Relaxed structures from a DFT study of the etch step *Ti + *OH + HF(g) → *Ti-F + H2O(g) (HF turning OH into H2O; once the site has reacted with 1 HF) on bare anatase TiO2(101)

They can include metastable forms and reference structures, such as a clean host or a free molecule. Learned potentials proposed many of the starting structures, and made any amorphous part.

A slab (F2H2O96Ti48), relaxed in r2SCAN+rVV10 with the first 36 atoms held:
148
Lattice="11.3252 0 0 0 10.2475 0 0 0 27.5" pbc="T T F"
O 3.773 1.525 6
O 7.548 1.525 6
O 11.323 1.525 6
O 1.885 6.649 6
O 5.661 6.649 6
O 9.436 6.649 6
O 1.886 3.627 6.66
O 5.661 3.627 6.66
O 9.436 3.627 6.66
O 3.773 8.751 6.66
O 7.548 8.751 6.66
O 11.323 8.751 6.66
Ti 3.774 3.12 6.878
Ti 7.549 3.12 6.878
Ti 11.324 3.12 6.878
Ti 1.886 8.243 6.878
Ti 5.661 8.243 6.878
Ti 9.436 8.243 6.878
Ti 3.773 0.345 7.408
Ti 7.548 0.345 7.408
Ti 11.323 0.345 7.408
O 3.773 5.083 7.402
O 7.548 5.083 7.402
O 11.323 5.083 7.402
Ti 1.885 5.469 7.408
Ti 5.66 5.469 7.408
Ti 9.435 5.469 7.408
O 1.886 10.207 7.402
O 5.661 10.207 7.402
O 9.436 10.207 7.402
O 3.773 2.171 8.378
O 7.549 2.171 8.378
O 11.324 2.171 8.378
O 1.886 7.295 8.378
O 5.661 7.295 8.378
O 9.436 7.295 8.378
O 1.887 5.046 9.447
O 5.663 5.043 9.451
O 9.434 5.044 9.451
O 3.774 10.159 9.456
O 7.549 10.162 9.456
O 11.323 10.158 9.463
Ti 11.318 1.646 10.315
Ti 3.78 1.661 10.318
Ti 7.55 1.668 10.323
Ti 1.885 6.808 10.304
Ti 5.663 6.796 10.321
Ti 9.436 6.795 10.321
O 1.886 2.065 10.369
O 5.662 2.067 10.371
O 9.436 2.066 10.372
O -0.001 7.196 10.374
O 3.772 7.196 10.37
O 7.549 7.197 10.373
O 3.775 3.564 10.933
O 7.549 3.564 10.939
O 11.322 3.566 10.927
Ti 1.882 3.931 10.972
Ti 9.441 3.949 10.99
Ti 5.661 3.951 10.991
O 1.886 8.688 10.954
O 5.661 8.688 10.955
O 9.436 8.688 10.958
Ti 3.775 9.071 11.012
Ti 7.549 9.077 11.003
Ti 11.321 9.065 11.04
O 3.779 0.607 11.845
O 7.547 0.613 11.848
O 1.882 5.744 11.839
O 5.656 5.738 11.842
O 9.441 5.737 11.844
O 11.319 0.61 11.851
O 1.882 3.541 12.931
O 5.666 3.542 12.959
O 9.441 3.539 12.955
O 0.002 8.649 13
O 3.768 8.649 12.985
O 7.551 8.661 12.973
Ti 1.882 5.37 13.739
Ti 3.789 0.18 13.81
Ti 7.549 0.2 13.821
Ti 11.311 0.161 13.813
O 1.886 0.573 13.848
Ti 5.662 5.329 13.809
Ti 9.433 5.331 13.807
O 5.664 0.579 13.868
O 9.435 0.582 13.865
O 0.002 5.721 13.881
O 3.767 5.723 13.867
O 7.547 5.712 13.865
O 0 2.077 14.433
O 3.779 2.078 14.404
O 7.547 2.081 14.43
Ti 1.882 2.437 14.421
O 5.664 7.206 14.433
O 9.43 7.202 14.448
Ti 5.658 2.485 14.486
Ti 9.441 2.481 14.48
O 1.887 7.193 14.508
Ti 7.547 7.608 14.504
Ti 3.78 7.597 14.552
Ti 11.314 7.58 14.62
O 1.888 4.226 15.291
O 5.646 4.243 15.348
O 9.43 4.241 15.34
O 3.771 9.379 15.364
O 7.547 9.365 15.365
O 11.318 9.385 15.376
O 1.935 2.01 16.403
O 5.656 2.006 16.435
O 9.422 2.007 16.428
O 7.538 7.126 16.455
O 3.889 7.154 16.489
O 11.233 7.161 16.516
Ti 1.867 3.993 17.159
Ti 5.647 3.845 17.397
Ti 9.437 3.852 17.377
O 3.762 4.209 17.412
O 7.543 4.241 17.379
O 11.311 4.23 17.358
Ti 11.292 8.936 17.398
Ti 3.796 8.954 17.395
Ti 7.547 8.964 17.415
O 1.881 9.389 17.364
O 5.658 9.365 17.422
O 9.428 9.36 17.419
O 1.887 5.805 17.703
Ti 1.888 1.008 17.848
Ti 5.662 1.076 17.944
Ti 9.438 1.076 17.934
Ti 3.769 6.192 18.049
Ti 7.537 6.182 17.959
O 0.005 0.59 18.141
O 3.755 0.594 18.154
O 7.548 0.569 18.159
O 5.657 5.673 18.192
O 9.423 5.678 18.198
Ti 11.305 6.174 18.181
O 1.775 2.724 18.817
O 5.671 2.674 18.81
O 9.462 2.679 18.8
O 3.736 7.841 18.831
O 7.541 7.796 18.822
O 0.004 7.859 18.865
H 1.062 2.964 19.424
F 0.61 5.401 19.842
H 2.029 5.454 19.998
F 3.026 5.467 19.984

A slab (F2H2O96Ti48), relaxed in r2SCAN+rVV10 with the first 36 atoms held:
148
Lattice="11.3252 0 0 0 10.2475 0 0 0 27.5" pbc="T T F"
O 3.773 1.525 6
O 7.548 1.525 6
O 11.323 1.525 6
O 1.885 6.649 6
O 5.661 6.649 6
O 9.436 6.649 6
O 1.886 3.627 6.66
O 5.661 3.627 6.66
O 9.436 3.627 6.66
O 3.773 8.751 6.66
O 7.548 8.751 6.66
O 11.323 8.751 6.66
Ti 3.774 3.12 6.878
Ti 7.549 3.12 6.878
Ti 11.324 3.12 6.878
Ti 1.886 8.243 6.878
Ti 5.661 8.243 6.878
Ti 9.436 8.243 6.878
Ti 3.773 0.345 7.408
Ti 7.548 0.345 7.408
Ti 11.323 0.345 7.408
O 3.773 5.083 7.402
O 7.548 5.083 7.402
O 11.323 5.083 7.402
Ti 1.885 5.469 7.408
Ti 5.66 5.469 7.408
Ti 9.435 5.469 7.408
O 1.886 10.207 7.402
O 5.661 10.207 7.402
O 9.436 10.207 7.402
O 3.773 2.171 8.378
O 7.549 2.171 8.378
O 11.324 2.171 8.378
O 1.886 7.295 8.378
O 5.661 7.295 8.378
O 9.436 7.295 8.378
O 3.773 10.165 9.449
O 1.887 5.039 9.459
O 5.66 5.04 9.45
O 9.437 5.041 9.452
O 7.55 10.164 9.45
O 11.322 10.162 9.463
Ti 11.321 1.644 10.308
Ti 3.776 1.674 10.319
Ti 7.551 1.673 10.32
Ti 1.885 6.793 10.311
Ti 5.663 6.795 10.32
Ti 9.436 6.793 10.32
O 1.884 2.07 10.37
O 5.661 2.071 10.368
O 9.439 2.068 10.372
O 0 7.19 10.378
O 3.771 7.191 10.372
O 7.548 7.194 10.372
O 0 3.566 10.944
O 3.772 3.563 10.949
O 7.55 3.565 10.945
O 1.886 8.686 10.938
O 5.66 8.689 10.942
O 9.437 8.688 10.947
Ti 1.877 3.935 11.001
Ti 9.444 3.948 10.995
Ti 5.662 3.951 10.992
Ti 3.771 9.074 10.988
Ti 7.549 9.077 10.993
Ti 11.324 9.054 11.047
O 3.769 0.614 11.841
O 7.548 0.614 11.84
O 5.66 5.735 11.841
O 9.442 5.738 11.845
O 0.007 0.615 11.852
O 1.878 5.735 11.853
O 1.882 3.529 12.984
O 5.658 3.539 12.962
O 9.445 3.54 12.959
O 0.005 8.653 12.988
O 3.759 8.66 12.951
O 7.554 8.665 12.959
Ti 3.784 0.206 13.802
Ti 7.553 0.207 13.808
Ti 11.318 0.166 13.785
O 9.44 0.596 13.848
Ti 1.882 5.34 13.77
Ti 5.664 5.324 13.808
Ti 9.432 5.329 13.808
O 1.884 0.585 13.881
O 5.664 0.591 13.851
O 0.002 5.706 13.893
O 3.767 5.709 13.859
O 7.547 5.709 13.864
O 3.776 2.074 14.445
O 7.548 2.084 14.425
O 5.662 7.21 14.403
O 9.43 7.201 14.442
O 0.004 2.076 14.473
Ti 1.879 2.445 14.512
Ti 5.665 2.485 14.491
Ti 9.447 2.479 14.485
O 1.886 7.197 14.471
Ti 3.776 7.603 14.475
Ti 7.548 7.612 14.488
Ti 11.319 7.555 14.634
O 9.438 4.248 15.345
O 3.797 9.365 15.331
O 7.553 9.373 15.346
O 1.889 4.245 15.362
O 5.655 4.244 15.35
O 11.296 9.381 15.352
O 5.667 2.002 16.439
O 9.391 2.022 16.42
O 3.838 7.134 16.417
O 7.518 7.137 16.433
O 1.935 2.026 16.51
O 11.273 7.167 16.518
Ti 1.85 3.946 17.255
Ti 11.275 8.94 17.299
O 1.886 9.422 17.263
Ti 5.654 3.834 17.398
Ti 9.441 3.886 17.373
O 3.772 4.218 17.401
O 7.547 4.236 17.385
O 0.007 4.288 17.377
Ti 3.79 8.973 17.361
Ti 7.54 8.959 17.397
O 9.421 9.338 17.409
O 5.654 9.357 17.379
Ti 5.661 1.064 17.945
Ti 9.423 1.091 17.922
Ti 3.802 6.197 17.923
Ti 7.546 6.189 17.938
Ti 1.866 0.951 17.956
O 11.293 0.596 18.061
O 1.926 5.715 18.065
O 9.411 5.723 18.133
O 3.772 0.56 18.158
O 7.54 0.558 18.161
O 5.66 5.671 18.179
Ti 0.014 6.179 18.331
O 5.66 2.665 18.812
O 9.472 2.693 18.784
O 3.73 7.811 18.777
O 7.527 7.797 18.807
O 1.78 2.713 18.893
O 0.181 7.949 18.868
H 1.185 2.982 19.605
H 1.159 9.119 19.692
F 1.65 9.917 19.92
F 0.062 5.425 19.952

A slab (F2H2O96Ti48), relaxed in r2SCAN+rVV10 with the first 36 atoms held:
148
Lattice="11.3252 0 0 0 10.2475 0 0 0 27.5" pbc="T T F"
O 3.773 1.525 6
O 7.548 1.525 6
O 11.323 1.525 6
O 1.885 6.649 6
O 5.661 6.649 6
O 9.436 6.649 6
O 1.886 3.627 6.66
O 5.661 3.627 6.66
O 9.436 3.627 6.66
O 3.773 8.751 6.66
O 7.548 8.751 6.66
O 11.323 8.751 6.66
Ti 3.774 3.12 6.878
Ti 7.549 3.12 6.878
Ti 11.324 3.12 6.878
Ti 1.886 8.243 6.878
Ti 5.661 8.243 6.878
Ti 9.436 8.243 6.878
Ti 3.773 0.345 7.408
Ti 7.548 0.345 7.408
Ti 11.323 0.345 7.408
O 3.773 5.083 7.402
O 7.548 5.083 7.402
O 11.323 5.083 7.402
Ti 1.885 5.469 7.408
Ti 5.66 5.469 7.408
Ti 9.435 5.469 7.408
O 1.886 10.207 7.402
O 5.661 10.207 7.402
O 9.436 10.207 7.402
O 3.773 2.171 8.378
O 7.549 2.171 8.378
O 11.324 2.171 8.378
O 1.886 7.295 8.378
O 5.661 7.295 8.378
O 9.436 7.295 8.378
O 1.886 5.047 9.448
O 5.662 5.045 9.445
O 9.436 5.046 9.448
O 3.773 10.157 9.46
O 7.55 10.159 9.454
O 11.324 10.157 9.47
Ti 11.32 1.633 10.315
Ti 3.774 1.66 10.322
Ti 7.553 1.668 10.322
Ti 1.885 6.808 10.306
Ti 5.662 6.804 10.313
Ti 9.439 6.798 10.318
O 1.885 2.063 10.37
O 5.66 2.064 10.367
O 9.438 2.064 10.372
O 0 7.197 10.379
O 3.772 7.198 10.372
O 7.548 7.198 10.372
O -0.001 3.567 10.926
O 3.772 3.563 10.925
O 7.55 3.564 10.931
Ti 1.877 3.933 10.973
Ti 5.66 3.941 10.973
Ti 9.445 3.946 10.984
O 1.887 8.686 10.963
O 5.66 8.688 10.959
O 9.436 8.688 10.962
Ti 3.772 9.076 11.017
Ti 7.55 9.078 11.003
Ti 11.322 9.061 11.07
O 7.548 0.612 11.845
O 1.882 5.741 11.84
O 5.655 5.736 11.836
O 9.442 5.739 11.84
O -0.001 0.614 11.86
O 3.771 0.608 11.852
O 1.889 3.538 12.939
O 5.655 3.534 12.935
O 9.444 3.541 12.945
O 3.769 8.65 12.996
O 0.003 8.654 13.012
O 7.552 8.662 12.976
Ti 1.878 5.369 13.744
Ti 11.313 0.14 13.823
Ti 3.778 0.179 13.829
Ti 7.555 0.2 13.823
Ti 5.662 5.345 13.771
Ti 9.44 5.337 13.796
O 7.547 5.727 13.849
O 1.885 0.573 13.871
O 5.659 0.576 13.857
O 9.438 0.577 13.864
O -0.001 5.721 13.886
O 3.77 5.717 13.874
O 0 2.081 14.431
O 3.775 2.075 14.426
O 7.55 2.08 14.41
Ti 1.872 2.449 14.437
Ti 5.659 2.47 14.447
O 5.66 7.2 14.45
Ti 9.447 2.479 14.467
O 1.888 7.194 14.493
O 9.433 7.2 14.47
Ti 7.552 7.609 14.505
Ti 3.775 7.598 14.553
Ti 11.316 7.564 14.691
O 1.863 4.24 15.306
O 5.68 4.23 15.307
O 9.424 4.238 15.324
O 3.775 9.37 15.383
O 7.539 9.381 15.369
O 11.309 9.387 15.4
O 1.912 2.019 16.429
O 5.684 1.997 16.424
O 9.426 2.001 16.415
O 7.542 7.158 16.444
O 3.812 7.142 16.504
O 11.302 7.156 16.542
Ti 1.86 3.985 17.187
Ti 5.657 3.876 17.274
Ti 9.44 3.862 17.348
O 7.544 4.222 17.347
O 3.771 4.254 17.251
O 11.321 4.264 17.322
Ti 3.785 8.941 17.433
Ti 11.283 8.899 17.423
Ti 7.533 8.982 17.42
O 1.877 9.377 17.404
O 5.639 9.389 17.44
O 9.416 9.359 17.448
Ti 1.863 1.001 17.867
Ti 9.435 1.089 17.932
Ti 7.551 6.193 17.934
Ti 5.638 1.11 17.954
Ti 3.793 6.164 18.04
O 1.913 5.699 18.054
O 5.683 5.672 18.101
O 9.399 5.685 18.141
O -0.001 0.592 18.155
O 3.742 0.586 18.173
O 7.525 0.601 18.168
Ti 11.301 6.113 18.351
O 1.829 2.733 18.827
O 9.462 2.696 18.78
O 5.509 2.753 18.791
O 7.518 7.795 18.814
O 3.767 7.794 18.861
O 11.317 7.848 18.906
H 1.268 3.053 19.546
H 4.458 3.942 19.662
F 3.959 4.717 19.922
F 0.086 5.268 19.928

A slab (F2H2O96Ti48), relaxed in r2SCAN+rVV10 with the first 36 atoms held:
148
Lattice="11.3252 0 0 0 10.2475 0 0 0 27.5" pbc="T T F"
O 3.773 1.525 6
O 7.548 1.525 6
O 11.323 1.525 6
O 1.885 6.649 6
O 5.661 6.649 6
O 9.436 6.649 6
O 1.886 3.627 6.66
O 5.661 3.627 6.66
O 9.436 3.627 6.66
O 3.773 8.751 6.66
O 7.548 8.751 6.66
O 11.323 8.751 6.66
Ti 3.774 3.12 6.878
Ti 7.549 3.12 6.878
Ti 11.324 3.12 6.878
Ti 1.886 8.243 6.878
Ti 5.661 8.243 6.878
Ti 9.436 8.243 6.878
Ti 3.773 0.345 7.408
Ti 7.548 0.345 7.408
Ti 11.323 0.345 7.408
O 3.773 5.083 7.402
O 7.548 5.083 7.402
O 11.323 5.083 7.402
Ti 1.885 5.469 7.408
Ti 5.66 5.469 7.408
Ti 9.435 5.469 7.408
O 1.886 10.207 7.402
O 5.661 10.207 7.402
O 9.436 10.207 7.402
O 3.773 2.171 8.378
O 7.549 2.171 8.378
O 11.324 2.171 8.378
O 1.886 7.295 8.378
O 5.661 7.295 8.378
O 9.436 7.295 8.378
O 5.661 5.04 9.449
O 3.773 10.165 9.45
O 1.887 5.04 9.458
O 9.437 5.042 9.452
O 7.551 10.163 9.451
O 11.322 10.161 9.466
Ti 11.321 1.638 10.313
Ti 3.775 1.677 10.315
Ti 7.552 1.672 10.32
Ti 1.881 6.795 10.31
Ti 5.664 6.796 10.319
Ti 9.437 6.794 10.32
O 1.885 2.069 10.37
O 5.66 2.071 10.368
O 9.438 2.068 10.373
O 0 7.191 10.379
O 3.771 7.192 10.37
O 7.549 7.195 10.371
O 0 3.567 10.941
O 3.772 3.563 10.946
O 7.55 3.565 10.944
O 1.886 8.687 10.941
O 5.66 8.689 10.943
Ti 1.875 3.935 10.997
Ti 9.445 3.948 10.993
Ti 5.663 3.951 10.989
O 9.436 8.688 10.95
Ti 3.771 9.069 10.985
Ti 7.55 9.077 10.994
Ti 11.324 9.058 11.059
O 3.769 0.613 11.842
O 7.546 0.613 11.841
O 5.66 5.736 11.839
O 9.441 5.738 11.845
O 0.006 0.616 11.855
O 1.876 5.735 11.85
O 1.882 3.529 12.979
O 5.66 3.539 12.959
O 9.448 3.539 12.957
O 0.006 8.655 12.994
O 3.76 8.658 12.951
O 7.555 8.664 12.962
Ti 11.316 0.149 13.807
Ti 3.783 0.216 13.785
Ti 7.555 0.205 13.81
Ti 1.872 5.344 13.767
Ti 5.664 5.327 13.805
Ti 9.433 5.329 13.806
O 1.886 0.583 13.883
O 5.662 0.591 13.854
O 9.438 0.59 13.851
O 0 5.704 13.897
O 3.766 5.714 13.851
O 7.547 5.712 13.861
O 3.775 2.072 14.446
O 7.549 2.083 14.422
O 5.662 7.21 14.405
O 0.002 2.079 14.464
Ti 1.872 2.446 14.503
Ti 5.667 2.487 14.486
Ti 9.448 2.477 14.482
O 1.887 7.195 14.475
O 9.43 7.198 14.455
Ti 3.773 7.594 14.466
Ti 7.549 7.61 14.491
Ti 11.316 7.56 14.666
O 9.418 4.241 15.342
O 5.645 4.25 15.346
O 3.79 9.363 15.329
O 1.895 4.245 15.354
O 7.552 9.372 15.35
O 11.292 9.381 15.37
O 5.688 2.019 16.431
O 9.413 2.007 16.422
O 3.856 7.139 16.429
O 7.51 7.136 16.438
O 1.906 2.028 16.502
O 11.298 7.154 16.52
Ti 1.839 3.959 17.245
Ti 3.802 9.008 17.301
O 1.875 9.421 17.284
Ti 5.632 3.849 17.395
Ti 9.418 3.874 17.364
O 7.522 4.242 17.38
O 3.764 4.253 17.393
O 11.317 4.262 17.353
Ti 11.291 8.91 17.374
Ti 7.561 8.961 17.399
O 9.431 9.349 17.405
O 5.663 9.35 17.39
Ti 1.86 0.966 17.949
Ti 5.68 1.076 17.931
Ti 9.44 1.085 17.933
Ti 3.776 6.228 17.945
Ti 7.526 6.191 17.944
O 3.788 0.581 18.078
O 11.311 0.586 18.144
O 1.911 5.718 18.064
O 9.389 5.701 18.134
O 7.551 0.561 18.16
O 5.639 5.692 18.202
Ti 11.299 6.138 18.341
O 5.638 2.67 18.805
O 9.449 2.695 18.783
O 7.542 7.8 18.811
O 3.629 7.875 18.788
O 1.798 2.726 18.886
O 0.043 7.875 18.875
H 1.221 3.011 19.606
H 2.515 9.123 19.732
F 0.071 5.323 19.936
F 2.076 9.937 19.952

A slab (F2O95Ti48), relaxed in r2SCAN+rVV10 with the first 36 atoms held:
145
Lattice="11.3252 0 0 0 10.2475 0 0 0 27.5" pbc="T T F"
O 3.77 1.53 6
O 7.55 1.53 6
O 11.32 1.53 6
O 1.89 6.65 6
O 5.66 6.65 6
O 9.44 6.65 6
O 1.89 3.63 6.66
O 5.66 3.63 6.66
O 9.44 3.63 6.66
O 3.77 8.75 6.66
O 7.55 8.75 6.66
O 11.32 8.75 6.66
Ti 3.77 3.12 6.88
Ti 7.55 3.12 6.88
Ti 11.32 3.12 6.88
Ti 1.89 8.24 6.88
Ti 5.66 8.24 6.88
Ti 9.44 8.24 6.88
Ti 3.77 0.34 7.41
Ti 7.55 0.34 7.41
Ti 11.32 0.34 7.41
O 3.77 5.08 7.4
O 7.55 5.08 7.4
O 11.32 5.08 7.4
Ti 1.89 5.47 7.41
Ti 5.66 5.47 7.41
Ti 9.44 5.47 7.41
O 1.89 10.21 7.4
O 5.66 10.21 7.4
O 9.44 10.21 7.4
O 3.77 2.17 8.38
O 7.55 2.17 8.38
O 11.32 2.17 8.38
O 1.89 7.29 8.38
O 5.66 7.29 8.38
O 9.44 7.29 8.38
O 0 10.164 9.45
O 7.551 10.162 9.445
O 1.885 5.031 9.467
O 5.658 5.036 9.453
O 9.438 5.036 9.454
O 3.774 10.163 9.45
Ti 3.775 1.669 10.317
Ti 7.549 1.67 10.317
Ti 11.322 1.668 10.317
Ti 1.887 6.772 10.309
Ti 5.661 6.791 10.323
Ti 9.438 6.79 10.323
O 1.885 2.069 10.376
O 5.661 2.068 10.371
O 9.436 2.068 10.374
O 0.003 7.186 10.374
O 3.771 7.186 10.375
O 7.549 7.189 10.369
O 7.548 3.562 10.95
O 1.887 8.686 10.934
O 5.66 8.687 10.935
O 9.439 8.687 10.935
O -0.001 3.56 10.957
O 3.773 3.56 10.957
Ti 1.885 3.925 11.038
Ti 5.661 3.949 10.997
Ti 9.436 3.949 10.998
Ti 0.005 9.068 10.992
Ti 3.767 9.069 10.991
Ti 7.549 9.07 10.986
O 0.009 0.611 11.845
O 3.763 0.611 11.845
O 7.548 0.606 11.837
O 5.662 5.733 11.845
O 9.436 5.733 11.845
O 1.887 5.729 11.854
O 7.549 8.654 12.95
O 1.886 3.522 13.014
O 5.653 3.532 12.965
O 9.444 3.532 12.966
O 0 8.658 12.952
O 3.773 8.659 12.952
Ti 3.781 0.197 13.804
Ti 7.548 0.195 13.801
Ti 11.316 0.198 13.803
Ti 1.887 5.297 13.768
Ti 5.663 5.319 13.815
Ti 9.438 5.318 13.816
O 1.886 0.588 13.898
O 5.659 0.583 13.856
O 9.438 0.584 13.856
O 0.004 5.697 13.861
O 3.769 5.698 13.861
O 7.549 5.697 13.864
O 7.549 2.077 14.412
O 1.886 7.203 14.419
O 5.661 7.197 14.423
O 9.438 7.197 14.424
O 3.776 2.065 14.479
O 11.322 2.065 14.479
Ti 5.662 2.478 14.494
Ti 9.432 2.477 14.494
Ti 0.008 7.59 14.475
Ti 3.764 7.589 14.475
Ti 7.549 7.6 14.478
Ti 1.885 2.413 14.629
O 3.775 9.351 15.336
O 7.549 9.354 15.334
O 11.323 9.35 15.335
O 5.652 4.239 15.354
O 9.445 4.239 15.355
O 1.887 4.269 15.389
O 5.717 2.002 16.432
O 9.382 2.001 16.431
O 3.777 7.115 16.419
O 7.549 7.107 16.428
O 11.323 7.115 16.419
O 1.887 2.058 16.553
Ti 1.888 3.869 17.249
Ti 5.66 3.83 17.398
Ti 9.44 3.831 17.399
O 0.005 4.218 17.408
O 3.768 4.218 17.408
O 7.549 4.219 17.393
Ti 7.549 8.929 17.388
Ti 3.812 8.965 17.354
Ti 11.286 8.964 17.354
O 5.676 9.326 17.352
O 9.423 9.326 17.353
O 1.887 9.397 17.384
Ti 5.685 1.054 17.932
Ti 9.413 1.054 17.932
Ti 0.005 6.192 17.938
Ti 3.769 6.192 17.938
Ti 7.549 6.164 17.933
O 3.821 0.563 18.074
O 11.277 0.562 18.075
O 1.887 5.699 18.129
O 7.549 0.516 18.181
Ti 1.886 0.872 18.203
O 5.66 5.671 18.154
O 9.438 5.671 18.154
O 5.663 2.653 18.803
O 9.436 2.653 18.803
O 3.785 7.805 18.778
O 7.549 7.77 18.801
O 11.313 7.805 18.778
F 1.887 2.789 18.874
F 1.887 0.469 19.923

A slab (F2O95Ti48), relaxed in r2SCAN+rVV10 with the first 36 atoms held:
145
Lattice="11.3252 0 0 0 10.2475 0 0 0 27.5" pbc="T T F"
O 3.773 1.525 6
O 7.548 1.525 6
O 11.323 1.525 6
O 1.885 6.649 6
O 5.661 6.649 6
O 9.436 6.649 6
O 1.886 3.627 6.66
O 5.661 3.627 6.66
O 9.436 3.627 6.66
O 3.773 8.751 6.66
O 7.548 8.751 6.66
O 11.323 8.751 6.66
Ti 3.774 3.12 6.878
Ti 7.549 3.12 6.878
Ti 11.324 3.12 6.878
Ti 1.886 8.243 6.878
Ti 5.661 8.243 6.878
Ti 9.436 8.243 6.878
Ti 3.773 0.345 7.408
Ti 7.548 0.345 7.408
Ti 11.323 0.345 7.408
O 3.773 5.083 7.402
O 7.548 5.083 7.402
O 11.323 5.083 7.402
Ti 1.885 5.469 7.408
Ti 5.66 5.469 7.408
Ti 9.435 5.469 7.408
O 1.886 10.207 7.402
O 5.661 10.207 7.402
O 9.436 10.207 7.402
O 3.773 2.171 8.378
O 7.549 2.171 8.378
O 11.324 2.171 8.378
O 1.886 7.295 8.378
O 5.661 7.295 8.378
O 9.436 7.295 8.378
O 5.661 5.041 9.45
O 1.886 5.042 9.453
O 9.435 5.043 9.452
O 3.773 10.163 9.451
O 7.55 10.162 9.453
O 11.323 10.16 9.465
Ti 11.319 1.635 10.312
Ti 3.776 1.671 10.32
Ti 7.551 1.67 10.322
Ti 1.883 6.805 10.306
Ti 5.663 6.795 10.32
Ti 9.437 6.793 10.32
O 1.884 2.068 10.37
O 5.661 2.068 10.368
O 9.438 2.066 10.372
O 0 7.192 10.378
O 3.772 7.193 10.372
O 7.549 7.193 10.374
O 3.772 3.563 10.941
O 7.549 3.564 10.939
O 11.324 3.567 10.938
O 1.887 8.687 10.947
O 5.661 8.688 10.946
Ti 1.875 3.934 10.981
Ti 5.663 3.949 10.986
Ti 9.444 3.946 10.99
O 9.436 8.687 10.951
Ti 3.774 9.076 10.992
Ti 7.55 9.077 10.996
Ti 11.322 9.058 11.059
O 3.774 0.611 11.843
O 7.547 0.611 11.845
O 1.878 5.74 11.846
O 5.66 5.732 11.842
O 9.445 5.736 11.847
O 0 0.613 11.853
O 1.885 3.539 12.959
O 5.663 3.531 12.957
O 9.435 3.534 12.954
O 0 8.651 12.995
O 3.768 8.656 12.961
O 7.554 8.658 12.966
Ti 1.878 5.361 13.749
Ti 11.31 0.137 13.809
Ti 3.787 0.195 13.81
Ti 7.553 0.195 13.817
Ti 5.663 5.32 13.804
Ti 9.437 5.322 13.805
O 1.884 0.577 13.862
O 5.662 0.578 13.857
O 9.435 0.576 13.857
O 0.002 5.7 13.899
O 3.77 5.709 13.859
O 7.549 5.703 13.866
O 3.773 2.069 14.433
O 7.548 2.072 14.437
O 11.323 2.079 14.425
Ti 1.869 2.434 14.447
O 5.663 7.202 14.414
Ti 5.663 2.478 14.482
Ti 9.447 2.471 14.478
O 1.889 7.196 14.464
O 9.433 7.193 14.455
Ti 3.78 7.6 14.487
Ti 7.551 7.6 14.493
Ti 11.317 7.556 14.674
O 1.897 4.243 15.347
O 5.65 4.23 15.345
O 9.434 4.227 15.341
O 3.784 9.361 15.351
O 7.551 9.36 15.358
O 11.309 9.379 15.379
O 1.872 1.998 16.429
O 5.655 1.981 16.434
O 9.447 1.984 16.422
O 3.835 7.123 16.431
O 7.521 7.122 16.436
O 11.305 7.143 16.52
Ti 1.856 3.952 17.201
O 1.885 9.374 17.337
Ti 5.657 3.812 17.387
Ti 9.432 3.844 17.366
O 0.008 4.214 17.381
O 3.772 4.196 17.39
O 7.538 4.211 17.362
Ti 3.803 8.944 17.389
Ti 7.559 8.947 17.402
Ti 11.29 8.873 17.395
O 5.656 9.337 17.409
O 9.438 9.335 17.426
Ti 1.86 0.954 17.854
Ti 5.664 1.05 17.943
Ti 9.446 1.068 17.938
Ti 3.799 6.17 17.931
Ti 7.542 6.168 17.935
O 1.919 5.687 18.044
O 7.548 0.55 18.141
O 9.402 5.674 18.123
O 0.018 0.579 18.165
O 3.752 0.55 18.161
O 5.66 5.649 18.176
Ti 11.31 6.098 18.365
O 5.663 2.646 18.808
F 1.897 2.676 18.799
O 9.423 2.67 18.785
O 3.751 7.778 18.797
O 7.543 7.775 18.805
O 0.024 7.847 18.884
F 0.051 5.366 19.973
